Relaxed structures: R-3 Pd20Te7(11-20) on P42/nmc ZrO2(001)

1 cell of Pd20Te7(11-20) on 6 of ZrO2(001), with [1-10-1] along [120]; the film is strained by +4.9% and −4.2% in the plane and −0.1% along its normal. The learned potential PET-MAD placed the film on the substrate, for up to three pairs of terminations. DFT then relaxed up to 6 Å on each side of the interface, with the rest of the substrate held and the rest of the film rigid, and the same atoms of each slab alone.

The interface (84 O, 40 Pd, 14 Te and 42 Zr atoms), relaxed in r2SCAN+rVV10:
180
Lattice="3.5958 7.1917 0 -7.1917 7.1917 0 0 0 43.2" pbc="T T F"
O -1.817 3.604 6.508
O 1.779 3.604 6.508
O -5.412 7.199 6.508
O -1.817 7.199 6.508
O 1.779 7.199 6.508
O -1.817 10.795 6.508
Zr -1.815 5.4 7.456
Zr 1.781 5.4 7.456
Zr -5.41 8.995 7.456
Zr -1.815 8.995 7.456
Zr 1.781 8.995 7.456
Zr -1.815 12.591 7.456
O -0.016 1.808 8.393
O -3.612 5.404 8.393
O -0.016 5.404 8.393
O -3.612 9 8.393
O -0.016 9 8.393
O -3.612 12.596 8.393
O -1.815 3.605 9.125
O 1.781 3.605 9.125
O -5.41 7.201 9.125
O -1.814 7.201 9.125
O 1.781 7.201 9.125
O -1.814 10.796 9.125
Zr -0.019 3.597 10.096
Zr -3.615 7.193 10.096
Zr -0.019 7.193 10.096
Zr 3.577 7.193 10.096
Zr -3.615 10.789 10.096
Zr -0.019 10.789 10.096
O -0.006 1.799 11.101
O -3.602 5.395 11.101
O -0.006 5.395 11.101
O -3.602 8.991 11.101
O -0.006 8.991 11.101
O -3.602 12.587 11.101
O -1.799 3.596 11.706
O 1.796 3.596 11.706
O -5.395 7.192 11.706
O -1.799 7.192 11.706
O 1.796 7.192 11.706
O -1.799 10.788 11.706
Zr -1.798 1.798 12.715
Zr -5.394 5.394 12.715
Zr -1.798 5.394 12.715
Zr 1.798 5.394 12.715
Zr -5.394 8.99 12.715
Zr -1.798 8.99 12.715
O 0 1.798 13.756
O -3.596 5.394 13.756
O 0 5.394 13.756
O -3.596 8.99 13.756
O 0 8.99 13.756
O -3.596 12.585 13.756
O -1.798 3.596 14.274
O 1.798 3.596 14.274
O -5.394 7.192 14.274
O -1.798 7.192 14.274
O 1.798 7.192 14.274
O -1.798 10.787 14.274
Zr 0 0 15.316
Zr -3.596 3.596 15.316
Zr 0 3.596 15.316
Zr -3.596 7.192 15.316
Zr 0 7.192 15.316
Zr -3.596 10.787 15.316
O 0 1.798 16.357
O -3.596 5.394 16.357
O 0 5.394 16.357
O -3.596 8.99 16.357
O 0 8.99 16.357
O -3.596 12.585 16.357
O -1.798 3.596 16.875
O 1.798 3.596 16.875
O -5.394 7.192 16.875
O -1.798 7.192 16.875
O 1.798 7.192 16.875
O -1.798 10.787 16.875
Zr -1.798 1.798 17.916
Zr -5.394 5.394 17.916
Zr -1.798 5.394 17.916
Zr 1.798 5.394 17.916
Zr -5.394 8.99 17.916
Zr -1.798 8.99 17.916
O 0.006 1.804 18.932
O -3.602 5.401 18.931
O 0.003 5.393 18.929
O -3.593 8.972 18.947
O 0.002 8.997 18.918
O -3.6 12.595 18.943
O -1.783 3.602 19.492
O -5.389 7.198 19.533
O -1.784 7.183 19.524
O 1.807 7.204 19.52
O -5.366 10.777 19.541
O -1.791 10.795 19.521
Zr -3.585 3.602 20.52
Zr -0.008 3.581 20.518
Zr -3.599 7.208 20.519
Zr -0.003 7.173 20.527
Zr 3.583 7.196 20.52
Zr -3.582 10.799 20.563
O 0.063 1.787 21.502
O -3.378 5.415 21.484
O 0.223 5.375 21.48
O -3.436 8.979 21.541
O 0.016 8.982 21.455
O -3.425 12.618 21.525
O -1.688 3.556 22.155
O -1.625 10.832 22.215
O -5.18 7.207 22.276
O -1.575 7.167 22.282
O 1.923 7.203 22.269
O -5.165 10.764 22.266
Zr -1.886 5.355 23.125
Zr -1.414 9.019 23.149
Zr -1.414 1.793 23.196
Zr 1.73 5.383 23.194
Zr -4.954 8.992 23.243
Zr -1.865 12.607 23.197
O -0.071 4.945 23.967
O 0.4 1.861 24.087
O -3.634 5.244 24.11
O 0.332 9.204 24.053
O -3.626 12.441 24.122
O -3.184 9.213 24.178
Pd -4.194 6.549 25.791
Pd 1.446 7.154 25.796
Te -1.481 6.928 26.006
Pd 0.367 4.599 26.061
Pd -5.986 8.673 26.209
Pd -3.354 13.256 26.154
Pd -3.172 9.177 26.442
Te -1.324 2.371 26.645
Pd -0.324 9.197 26.665
Te -4.648 11.237 27.215
Pd -2.28 4.736 27.336
Pd -1.432 11.599 27.299
Pd 0.083 6.501 28.127
Te -5.311 7.042 28.142
Pd 2.809 7.508 28.327
Pd 0.392 3.106 28.551
Pd -2.742 7.148 28.634
Te -1.525 9.646 28.954
Pd -2.397 2.596 29.192
Pd -4.168 9.488 29.215
Pd -3.291 12.258 29.238
Pd -3.917 4.833 29.976
Te -1.29 5.049 29.985
Pd 1.348 5.132 30.154
Pd -0.746 7.67 30.542
Pd -6.25 8.12 30.648
Te 1.906 7.777 30.752
Pd -3.455 7.833 31.392
Pd -2.178 10.432 31.46
Te -4.906 10.348 31.619
Pd -0.316 3.281 31.8
Pd -3.788 12.971 31.916
Pd 0.557 9.754 31.992
Te -4.871 5.777 32.216
Pd -2.179 5.145 32.573
Pd 0.481 6.253 32.56
Te -1.417 8.335 33.165
Pd 2.562 8.021 33.258
Pd -5.655 8.785 33.51
Pd -3.652 10.921 33.756
Pd -3.586 7.094 34.103
Pd -0.833 11.227 34.13
Pd 0.748 4.142 34.351
Pd -2.743 13.382 34.88
Te -1.795 3.97 35.043
Pd -0.934 6.46 34.988
Pd 0.492 8.864 34.966
Te 1.805 6.471 35.318
Pd -2.354 9.165 35.518
Pd -0.287 1.795 35.646
Te -4.892 8.467 36.081
Pd -4.427 11.201 36.221
Pd -3.343 5.727 36.305
Te -1.863 11.446 36.686

The strained slab of R-3 Pd20Te7(11-20) alone (40 Pd and 14 Te atoms), relaxed in r2SCAN+rVV10:
54
Lattice="3.5958 7.1917 0 -7.1917 7.1917 0 0 0 24" pbc="T T F"
Te -4.37 11.445 6.172
Te -1.21 6.526 6.514
Pd 1.55 6.884 6.636
Pd -2.963 13.54 6.825
Pd -3.767 6.886 6.978
Pd 0.392 4.36 7.069
Te -1.261 2.17 7.271
Pd -0.35 8.896 7.422
Pd -3.096 9.508 7.406
Pd -5.757 8.942 7.474
Pd -2.213 4.579 8.124
Pd -1.38 11.693 8.213
Pd -4.246 11.826 8.697
Pd 0.083 6.47 8.91
Pd 2.84 7.403 9.101
Te -5.302 6.928 9.151
Pd -2.727 7.034 9.52
Pd 0.16 3.031 9.597
Te -1.66 9.594 9.672
Pd 1.029 9.539 9.813
Pd -4.313 9.426 9.988
Te -1.222 5.015 10.713
Pd -3.795 4.645 10.82
Pd 1.44 5.129 10.907
Pd -0.743 7.678 11.326
Te 1.922 7.743 11.514
Pd -6.265 8.063 11.499
Pd -3.439 7.799 12.154
Pd -2.161 10.398 12.222
Te -4.89 10.314 12.381
Pd -0.3 3.247 12.562
Pd -3.772 12.937 12.678
Pd 0.573 9.72 12.755
Te -4.855 5.743 12.978
Pd -2.163 5.111 13.335
Pd 0.497 6.219 13.322
Te -1.401 8.302 13.927
Pd 2.578 7.987 14.02
Pd -5.639 8.751 14.273
Pd -3.636 10.888 14.518
Pd -3.57 7.061 14.865
Pd -0.817 11.193 14.892
Pd 0.764 4.109 15.114
Pd -2.727 13.348 15.642
Pd 0.508 8.831 15.728
Te -1.779 3.936 15.805
Pd -0.917 6.427 15.75
Te 1.821 6.437 16.08
Pd -2.337 9.131 16.28
Pd -0.271 1.762 16.408
Te -4.875 8.433 16.844
Pd -4.411 11.167 16.983
Pd -3.327 5.694 17.067
Te -1.847 11.412 17.448

The interface (84 O, 40 Pd, 14 Te and 42 Zr atoms), relaxed in r2SCAN+rVV10:
180
Lattice="3.5958 7.1917 0 -7.1917 7.1917 0 0 0 43.2" pbc="T T F"
O -1.817 3.604 6.502
O 1.779 3.604 6.502
O -5.412 7.199 6.502
O -1.817 7.199 6.502
O 1.779 7.199 6.502
O -1.817 10.795 6.502
Zr -1.815 5.4 7.449
Zr 1.781 5.4 7.449
Zr -5.41 8.995 7.449
Zr -1.815 8.995 7.449
Zr 1.781 8.995 7.449
Zr -1.815 12.591 7.449
O -0.016 1.808 8.387
O -3.612 5.404 8.387
O -0.016 5.404 8.387
O -3.612 9 8.387
O -0.016 9 8.387
O -3.612 12.596 8.387
O -1.815 3.605 9.119
O 1.781 3.605 9.119
O -5.41 7.201 9.119
O -1.814 7.201 9.119
O 1.781 7.201 9.119
O -1.814 10.796 9.119
Zr -0.019 3.597 10.089
Zr -3.615 7.193 10.089
Zr -0.019 7.193 10.089
Zr 3.577 7.193 10.089
Zr -3.615 10.789 10.089
Zr -0.019 10.789 10.089
O -0.006 1.799 11.094
O -3.602 5.395 11.094
O -0.006 5.395 11.094
O -3.602 8.991 11.094
O -0.006 8.991 11.094
O -3.602 12.587 11.094
O -1.799 3.596 11.699
O 1.796 3.596 11.699
O -5.395 7.192 11.699
O -1.799 7.192 11.699
O 1.796 7.192 11.699
O -1.799 10.788 11.699
Zr -1.798 1.798 12.709
Zr -5.394 5.394 12.709
Zr -1.798 5.394 12.709
Zr 1.798 5.394 12.709
Zr -5.394 8.99 12.709
Zr -1.798 8.99 12.709
O 0 1.798 13.75
O -3.596 5.394 13.75
O 0 5.394 13.75
O -3.596 8.99 13.75
O 0 8.99 13.75
O -3.596 12.585 13.75
O -1.798 3.596 14.268
O 1.798 3.596 14.268
O -5.394 7.192 14.268
O -1.798 7.192 14.268
O 1.798 7.192 14.268
O -1.798 10.787 14.268
Zr 0 0 15.309
Zr -3.596 3.596 15.309
Zr 0 3.596 15.309
Zr -3.596 7.192 15.309
Zr 0 7.192 15.309
Zr -3.596 10.787 15.309
O 0 1.798 16.35
O -3.596 5.394 16.35
O 0 5.394 16.35
O -3.596 8.99 16.35
O 0 8.99 16.35
O -3.596 12.585 16.35
O -1.798 3.596 16.869
O 1.798 3.596 16.869
O -5.394 7.192 16.869
O -1.798 7.192 16.869
O 1.798 7.192 16.869
O -1.798 10.787 16.869
Zr -1.798 1.798 17.91
Zr -5.394 5.394 17.91
Zr -1.798 5.394 17.91
Zr 1.798 5.394 17.91
Zr -5.394 8.99 17.91
Zr -1.798 8.99 17.91
O -0.004 1.814 18.929
O -3.599 5.407 18.926
O 0.001 5.393 18.927
O -3.598 8.984 18.936
O -0.005 8.985 18.917
O -3.593 12.587 18.924
O -1.811 3.613 19.511
O 1.797 3.596 19.508
O -5.407 7.207 19.524
O -1.802 7.194 19.499
O 1.798 7.189 19.519
O -1.804 10.781 19.526
Zr -3.594 3.61 20.538
Zr -0.002 3.605 20.524
Zr -3.594 7.208 20.504
Zr -0.002 7.216 20.507
Zr 3.589 7.187 20.539
Zr -3.602 10.776 20.53
O -0.063 1.802 21.507
O -3.722 5.427 21.498
O -0.062 5.427 21.505
O -3.646 8.981 21.531
O 0.085 8.993 21.468
O -3.659 12.569 21.496
O -1.861 3.642 22.2
O 1.674 3.587 22.167
O -1.847 7.249 22.168
O -1.829 10.746 22.239
O -5.518 7.193 22.252
O 1.784 7.194 22.269
Zr 1.814 5.374 23.14
Zr -1.715 5.46 23.131
Zr 1.62 9.032 23.143
Zr -5.339 5.387 23.151
Zr -5.627 9.007 23.169
Zr -2.058 8.976 23.229
O -0.17 9.094 24.048
O -3.619 12.279 24.038
O -0.186 1.986 24.124
O -3.505 5.322 24.07
O 0.019 5.362 24.116
O -3.859 9.234 24.109
Pd -2.735 6.859 25.532
Pd 2.736 5.852 25.939
Te -5.593 6.688 25.942
Pd 0.053 6.398 26.109
Pd 0.677 9.237 26.168
Pd -4.617 9.087 26.339
Pd -0.289 1.453 26.373
Te -1.875 9.065 26.777
Pd -4.221 4.565 27.034
Te -1.593 4.231 27.064
Pd 1.045 4.031 27.303
Pd -3.302 11.176 27.566
Te 1.823 7.055 27.99
Pd -1.821 6.748 28.123
Pd -4.55 6.993 28.296
Pd 0 8.855 28.782
Pd -0.869 2.455 29.009
Te -5.397 9.407 28.964
Pd -2.85 9.16 29.488
Pd -2.773 4.476 29.582
Pd 0.003 5.264 29.591
Te -1.808 12.018 29.673
Pd -6.86 7.203 29.918
Pd -4.491 11.83 29.946
Te -1.34 7.264 30.695
Pd -3.888 6.842 30.915
Pd 1.309 7.388 30.89
Pd -0.892 9.94 31.282
Pd 0.757 3.238 31.367
Te -1.802 2.841 31.514
Pd -3.627 10.132 32.11
Pd -2.215 12.654 32.32
Te 2.276 5.487 32.397
Pd -0.26 0.752 32.673
Pd -3.07 4.861 32.728
Pd -0.341 5.721 32.812
Pd -2.26 7.74 33.124
Te -4.938 8.061 33.082
Pd 0.615 8.442 33.416
Pd -0.958 3.171 33.872
Te -1.537 10.439 33.912
Pd 1.638 3.756 34.114
Pd -3.666 13.179 34.761
Pd -4.369 6.291 34.873
Te -1.716 5.973 35.23
Pd -3.608 9.209 35.201
Pd -6.342 8.539 35.296
Pd 0.907 6.261 35.441
Pd -3.108 3.746 35.526
Pd -0.936 8.464 35.688
Te 1.889 8.68 35.925
Pd -2.136 11.442 36.188
Pd -0.239 3.842 36.349
Te -4.769 11.315 36.576

The strained slab of R-3 Pd20Te7(11-20) alone (40 Pd and 14 Te atoms), relaxed in r2SCAN+rVV10:
54
Lattice="3.5958 7.1917 0 -7.1917 7.1917 0 0 0 24" pbc="T T F"
Te -5.829 6.391 6.522
Pd -3.148 6.462 6.792
Pd 2.347 6.065 6.873
Te -1.363 3.991 7.148
Pd 1.07 8.82 7.327
Te -1.677 8.885 7.339
Pd -0.39 6.401 7.552
Pd -4.251 9.003 7.774
Pd 0.154 1.165 7.911
Pd -3.793 4.091 8.081
Pd -3.002 11.504 8.083
Pd 1.069 4.034 8.239
Pd -4.991 6.597 8.978
Te 1.672 6.943 9.154
Pd -2.374 7.079 9.278
Pd -0.28 8.952 9.725
Pd -1.18 2.904 9.763
Te -5.676 9.383 10.025
Pd -3.121 9.549 10.346
Pd -0.284 5.449 10.419
Te -2.101 11.991 10.611
Pd -3.059 4.763 10.694
Pd -4.76 11.944 10.737
Pd -7.014 7.267 10.887
Pd -4.211 7.184 11.696
Te -1.586 7.409 11.651
Pd 1.068 7.542 11.794
Pd -1.133 10.094 12.185
Pd 0.516 3.392 12.271
Te -2.042 2.995 12.418
Pd -3.868 10.286 13.014
Pd -2.456 12.808 13.223
Te 2.035 5.641 13.301
Pd -0.501 0.906 13.577
Pd -3.311 5.015 13.631
Pd -0.581 5.875 13.716
Pd -2.501 7.894 14.028
Te -5.178 8.215 13.985
Pd 0.374 8.596 14.32
Pd -1.199 3.325 14.775
Te -1.777 10.592 14.816
Pd 1.397 3.909 15.018
Pd -3.907 13.332 15.664
Pd -4.61 6.445 15.776
Te -1.957 6.127 16.133
Pd -3.849 9.363 16.104
Pd 0.609 1.501 16.2
Pd 0.666 6.414 16.345
Pd -3.348 3.9 16.43
Pd -1.177 8.618 16.592
Te 1.648 8.834 16.828
Pd -2.376 11.596 17.092
Pd -0.48 3.996 17.253
Te -5.009 11.469 17.479

The interface (84 O, 40 Pd, 14 Te and 42 Zr atoms), relaxed in r2SCAN+rVV10:
180
Lattice="3.5958 7.1917 0 -7.1917 7.1917 0 0 0 43.2" pbc="T T F"
O -1.817 3.604 6.661
O 1.779 3.604 6.661
O -5.412 7.199 6.661
O -1.817 7.199 6.661
O 1.779 7.199 6.661
O -1.817 10.795 6.661
Zr -1.815 5.4 7.608
Zr 1.781 5.4 7.608
Zr -5.41 8.995 7.608
Zr -1.815 8.995 7.608
Zr 1.781 8.995 7.608
Zr -1.815 12.591 7.608
O -0.016 1.808 8.546
O -3.612 5.404 8.546
O -0.016 5.404 8.546
O -3.612 9 8.546
O -0.016 9 8.546
O -3.612 12.596 8.546
O -1.815 3.605 9.277
O 1.781 3.605 9.277
O -5.41 7.201 9.277
O -1.814 7.201 9.277
O 1.781 7.201 9.277
O -1.814 10.796 9.277
Zr -0.019 3.597 10.248
Zr -3.615 7.193 10.248
Zr -0.019 7.193 10.248
Zr 3.577 7.193 10.248
Zr -3.615 10.789 10.248
Zr -0.019 10.789 10.248
O -0.006 1.799 11.253
O -3.602 5.395 11.253
O -0.006 5.395 11.253
O -3.602 8.991 11.253
O -0.006 8.991 11.253
O -3.602 12.587 11.253
O -1.799 3.596 11.858
O 1.796 3.596 11.858
O -5.395 7.192 11.858
O -1.799 7.192 11.858
O 1.796 7.192 11.858
O -1.799 10.788 11.858
Zr -1.798 1.798 12.867
Zr -5.394 5.394 12.867
Zr -1.798 5.394 12.867
Zr 1.798 5.394 12.867
Zr -5.394 8.99 12.867
Zr -1.798 8.99 12.867
O 0 1.798 13.908
O -3.596 5.394 13.908
O 0 5.394 13.908
O -3.596 8.99 13.908
O 0 8.99 13.908
O -3.596 12.585 13.908
O -1.798 3.596 14.427
O 1.798 3.596 14.427
O -5.394 7.192 14.427
O -1.798 7.192 14.427
O 1.798 7.192 14.427
O -1.798 10.787 14.427
Zr 0 0 15.468
Zr -3.596 3.596 15.468
Zr 0 3.596 15.468
Zr -3.596 7.192 15.468
Zr 0 7.192 15.468
Zr -3.596 10.787 15.468
O 0 1.798 16.509
O -3.596 5.394 16.509
O 0 5.394 16.509
O -3.596 8.99 16.509
O 0 8.99 16.509
O -3.596 12.585 16.509
O -1.798 3.596 17.027
O 1.798 3.596 17.027
O -5.394 7.192 17.027
O -1.798 7.192 17.027
O 1.798 7.192 17.027
O -1.798 10.787 17.027
Zr -1.798 1.798 18.069
Zr -5.394 5.394 18.069
Zr -1.798 5.394 18.069
Zr 1.798 5.394 18.069
Zr -5.394 8.99 18.069
Zr -1.798 8.99 18.069
O -0.003 1.805 19.083
O -3.602 5.411 19.09
O -0.004 5.379 19.085
O -3.592 8.976 19.09
O 0.001 9.002 19.088
O -3.602 12.577 19.075
O -1.817 3.615 19.684
O 1.793 3.587 19.675
O -5.42 7.201 19.671
O -1.801 7.186 19.669
O 1.78 7.187 19.678
O -1.806 10.781 19.675
Zr -0.006 0.02 20.692
Zr 0.007 3.616 20.666
Zr -3.601 7.194 20.668
Zr 0 7.18 20.685
Zr -3.588 10.788 20.672
Zr -0.003 10.768 20.69
O -0.282 1.836 21.628
O -3.661 12.577 21.622
O -3.785 5.391 21.659
O -0.056 5.393 21.656
O -3.821 9 21.654
O -0.169 8.966 21.659
O -2.058 7.178 22.348
O -2.044 3.626 22.422
O 1.603 3.621 22.429
O -5.63 7.238 22.383
O 1.669 7.164 22.433
O -1.987 10.748 22.421
Zr -1.755 1.808 23.3
Zr -1.808 8.948 23.338
Zr -5.307 9.017 23.34
Zr -2.185 12.6 23.287
Zr -2.312 5.412 23.364
Zr 1.371 5.398 23.405
O 0.037 1.729 24.245
O -0.48 5.695 24.19
O -0.003 8.79 24.23
O -4.062 5.501 24.312
O -3.584 8.902 24.307
O -3.902 12.616 24.28
Pd 0.723 3.145 25.871
Te -1.934 3.454 26.11
Pd -0.77 9.584 26.084
Pd -1.399 5.998 26.311
Pd -3.253 12.914 26.545
Te 1.32 5.661 26.631
Pd -4.021 5.586 27.146
Pd -2.899 8.284 27.099
Te -5.518 8.033 27.181
Pd -0.869 1.415 27.672
Pd -4.667 10.581 27.933
Pd -0.072 7.679 28.016
Te -2.057 10.808 27.961
Pd -0.231 4.279 28.4
Pd -2.93 3.26 28.47
Te -2.185 6.358 28.94
Pd 2.068 6.083 29.071
Pd -5.999 6.279 29.073
Pd -4.045 8.272 29.656
Pd -1.363 9.147 30.078
Pd 0.325 1.582 30.237
Te 1.352 8.59 30.162
Pd -3.988 4.761 30.428
Pd -3.278 11.157 30.472
Te 1.286 4.137 30.654
Pd -0.198 6.554 30.885
Pd -1.326 3.914 30.968
Te -5.502 6.799 31.587
Pd 2.727 6.39 31.746
Pd -2.822 6.897 31.816
Pd -4.958 9.423 32.156
Pd 0.469 9.695 32.448
Te -2.247 9.603 32.489
Pd -4.635 4.811 33.127
Pd 0.695 4.936 33.134
Pd -0.218 2.302 33.268
Te -2.015 4.904 33.374
Pd -0.905 7.489 33.646
Pd -3.732 11.476 33.575
Te 1.661 7.534 33.916
Pd -6.307 6.968 34.039
Pd -3.608 8.135 34.211
Pd -2.177 3.065 35.215
Pd -1.306 10.1 35.166
Pd -3.499 5.571 35.571
Pd 2.067 5.555 35.643
Te 0.717 3.148 35.661
Pd -0.712 5.413 35.711
Pd -0.608 0.927 36.133
Pd 0.25 7.944 36.137
Pd -3.934 10.169 36.108
Te -2.477 12.415 36.107
Pd -5.139 7.717 36.465
Te -2.361 7.859 36.56

The strained slab of R-3 Pd20Te7(11-20) alone (40 Pd and 14 Te atoms), relaxed in r2SCAN+rVV10:
54
Lattice="3.5958 7.1917 0 -7.1917 7.1917 0 0 0 24" pbc="T T F"
Te -2.287 3.722 6.554
Pd 0.184 3.418 7.321
Pd -0.574 9.312 7.303
Pd -1.261 6.032 7.386
Te 1.391 5.832 7.477
Pd 2.372 8.29 7.696
Pd -3.159 12.969 7.653
Te -5.681 8.26 7.754
Pd -3.871 5.394 8.131
Pd -3.029 8.236 8.075
Pd -4.627 10.662 8.808
Te -2.016 10.784 8.872
Pd 0.123 7.651 9.213
Pd -2.295 3.229 9.26
Pd -0.085 4.845 9.654
Pd 2.489 6.198 9.935
Pd -5.578 6.67 9.948
Te -2.177 6.576 9.993
Pd 0.466 2.048 10.078
Pd -3.817 8.629 10.725
Pd -1.111 9.367 11.021
Pd -3.747 4.769 11.168
Te 1.663 8.62 11.165
Pd -3.031 11.436 11.377
Te 1.484 4.207 11.586
Pd -0.173 6.692 11.932
Pd -1.182 3.889 11.994
Te -5.542 6.794 12.508
Pd 2.687 6.386 12.666
Pd -2.862 6.893 12.736
Pd -4.998 9.418 13.077
Te -2.287 9.598 13.41
Pd 0.429 9.69 13.369
Pd -4.675 4.807 14.048
Pd 0.655 4.931 14.055
Pd -0.258 2.297 14.188
Te -2.055 4.9 14.295
Pd -3.772 11.471 14.496
Pd -0.945 7.484 14.567
Te 1.621 7.529 14.837
Pd -6.347 6.964 14.96
Pd -3.648 8.131 15.131
Pd -2.217 3.06 16.136
Pd -1.346 10.095 16.087
Pd -3.54 5.567 16.492
Te 0.676 3.144 16.582
Pd -0.752 5.408 16.632
Pd 2.027 5.55 16.564
Pd -3.974 10.165 17.029
Te -2.517 12.411 17.028
Pd -0.648 0.923 17.054
Pd 0.21 7.939 17.058
Pd -5.179 7.712 17.386
Te -2.401 7.854 17.481
